Relaxed crystal structures

Rh6BeSn5B (P-62m), relaxed in r2SCAN:
{"group": "P-62m", "cell": {"a": 6.578, "c": 5.64}, "sites": [["Rh", "6i", 0.2624, 0, 0.259], ["Be", "1a", 0, 0, 0], ["Sn", "2d", "1/3", "2/3", 0.5], ["Sn", "3f", 0.6038, 0, 0], ["B", "1b", 0, 0, 0.5]]}

Rh6Sn5B2 (P-62m), relaxed in r2SCAN:
{"group": "P-62m", "cell": {"a": 6.603, "c": 5.582}, "sites": [["Rh", "6i", 0.2523, 0, 0.2529], ["B", "1a", 0, 0, 0], ["Sn", "2d", "1/3", "2/3", 0.5], ["Sn", "3f", 0.5971, 0, 0], ["B", "1b", 0, 0, 0.5]]}

Ir6Sn5B2 (P-62m), relaxed in r2SCAN:
{"group": "P-62m", "cell": {"a": 6.645, "c": 5.612}, "sites": [["Ir", "6i", 0.2535, 0, 0.2544], ["B", "1a", 0, 0, 0], ["Sn", "2d", "1/3", "2/3", 0.5], ["Sn", "3f", 0.5969, 0, 0], ["B", "1b", 0, 0, 0.5]]}

Ir6Sn5B2 (P-62m), relaxed in LDA:
{"group": "P-62m", "cell": {"a": 6.586, "c": 5.55}, "sites": [["Ir", "6i", 0.2536, 0, 0.2546], ["B", "1a", 0, 0, 0], ["Sn", "2d", "1/3", "2/3", 0.5], ["Sn", "3f", 0.5963, 0, 0], ["B", "1b", 0, 0, 0.5]]}

Rh3SnB (P4/mbm), relaxed in r2SCAN:
{"group": "P4/mbm", "cell": {"a": 5.722, "c": 4.248}, "sites": [["B", "2a", 0, 0, 0], ["Rh", "2b", 0, 0, 0.5], ["Sn", "2c", 0, 0.5, 0.5], ["Rh", "4g", 0.1915, 0.6915, 0]]}

Rh3SnB (Pm-3m), relaxed in r2SCAN:
{"group": "Pm-3m", "cell": {"a": 4.112}, "sites": [["Sn", "1a", 0, 0, 0], ["B", "1b", 0.5, 0.5, 0.5], ["Rh", "3c", 0, 0.5, 0.5]]}

RhIr2SnB (P4/mbm), relaxed in r2SCAN:
{"group": "P4/mbm", "cell": {"a": 5.721, "c": 4.359}, "sites": [["B", "2a", 0, 0, 0], ["Rh", "2b", 0, 0, 0.5], ["Sn", "2c", 0, 0.5, 0.5], ["Ir", "4g", 0.1831, 0.6831, 0]]}

Ir6Sn3B2Sb2 (P-62m), relaxed in r2SCAN:
{"group": "P-62m", "cell": {"a": 6.664, "c": 5.638}, "sites": [["Ir", "6i", 0.2527, 0, 0.2549], ["B", "1a", 0, 0, 0], ["Sb", "2d", "1/3", "2/3", 0.5], ["Sn", "3f", 0.5995, 0, 0], ["B", "1b", 0, 0, 0.5]]}

Ir6Sn3Ge2B2 (P-62m), relaxed in r2SCAN:
{"group": "P-62m", "cell": {"a": 6.542, "c": 5.57}, "sites": [["Ir", "6i", 0.2592, 0, 0.2587], ["B", "1a", 0, 0, 0], ["Ge", "2d", "1/3", "2/3", 0.5], ["Sn", "3f", 0.6001, 0, 0], ["B", "1b", 0, 0, 0.5]]}

Ir6Sn4GeB2 (Amm2), relaxed in r2SCAN:
{"group": "Amm2", "cell": {"a": 5.584, "b": 11.532, "c": 6.486}, "sites": [["Ir", "4c", 0.2504, 0, 0.263], ["Ir", "8f", 0.253, 0.1244, 0.8661], ["B", "2a", 0, 0, -0.0004], ["B", "2b", 0.5, 0, 0.0047], ["Sn", "4e", 0.5, 0.3321, -0.0037], ["Ge", "2a", 0, 0, 0.6037], ["Sn", "4d", 0, 0.2984, 0.7013]]}

Ir6In2Sn3B2 (P-62m), relaxed in LDA:
{"group": "P-62m", "cell": {"a": 6.589, "c": 5.539}, "sites": [["Ir", "6i", 0.2534, 0, 0.2541], ["B", "1a", 0, 0, 0], ["In", "2d", "1/3", "2/3", 0.5], ["Sn", "3f", 0.5961, 0, 0], ["B", "1b", 0, 0, 0.5]]}

Ir6BeSn5B (P-62m), relaxed in r2SCAN:
{"group": "P-62m", "cell": {"a": 6.627, "c": 5.657}, "sites": [["Ir", "6i", 0.2633, 0, 0.2601], ["Be", "1a", 0, 0, 0], ["Sn", "2d", "1/3", "2/3", 0.5], ["Sn", "3f", 0.6046, 0, 0], ["B", "1b", 0, 0, 0.5]]}

Ir6Sn5SiB (P-62m), relaxed in r2SCAN:
{"group": "P-62m", "cell": {"a": 6.796, "c": 5.636}, "sites": [["Ir", "6i", 0.266, 0, 0.2609], ["Si", "1a", 0, 0, 0], ["Sn", "2d", "1/3", "2/3", 0.5], ["Sn", "3f", 0.5986, 0, 0], ["B", "1b", 0, 0, 0.5]]}

Ir6BeSn5B (P-6), relaxed in r2SCAN:
{"group": "P-6", "cell": {"a": 5.668, "c": 7.84}, "sites": [["Ir", "6l", 0.5392, 0.0051, 0.195], ["Be", "1c", "1/3", "2/3", 0], ["B", "1e", "2/3", "1/3", 0], ["Sn", "2g", 0, 0, 0.1761], ["Sn", "3k", 0.3318, -0.0005, 0.5]]}
